Relaxed surfaces of LaO (Fm-3m)

Miller indices refer to the conventional cell with roughly a = 5.1 Å. A slab's termination, or an adsorbate's site, needn't be the most stable one. Unless it was free, the lattice is the bulk crystal's, which may come from another functional.

A (331) slab (26 La and 26 O atoms), relaxed in r2SCAN:
52
Lattice="3.6406 0 0 0 15.8692 0 0 0 30.9954" pbc="T T F"
La 0 15.379 7.957
O 0 13.113 8.692
O 1.82 5.128 8.82
La 1.82 2.828 8.857
La 0 10.8 8.954
O 1.82 0.35 9.544
La 0 6.007 9.904
O 0 8.496 9.9
La 1.82 13.732 10.297
O 0 3.362 10.667
O 1.82 11.193 10.753
La 0 0.777 11.266
La 1.82 8.802 11.477
O 1.82 6.266 11.794
O 0 14.186 12.053
La 1.82 3.757 12.45
La 0 11.69 12.639
O 1.82 1.268 13.06
O 0 9.189 13.207
La 0 6.673 13.731
La 1.82 14.629 13.756
O 0 4.149 14.187
O 1.82 12.133 14.389
La 0 1.67 14.845
La 1.82 9.606 14.998
O 1.82 7.099 15.498
O 0 15.034 15.498
La 1.82 4.593 15.997
La 0 12.529 16.15
O 1.82 2.066 16.607
O 0 10.049 16.809
La 1.82 15.439 17.239
La 0 7.526 17.264
O 0 5.009 17.788
O 1.82 12.931 17.935
La 0 2.509 18.356
La 1.82 10.442 18.546
O 0 0.012 18.942
O 1.82 7.933 19.201
La 1.82 5.396 19.518
La 0 13.422 19.73
O 1.82 3.006 20.242
O 0 10.836 20.328
La 1.82 0.466 20.698
O 0 5.703 21.096
La 0 8.192 21.091
O 1.82 13.849 21.452
La 0 3.398 22.041
La 1.82 11.371 22.139
O 1.82 9.071 22.176
O 0 1.086 22.303
La 0 14.689 23.038
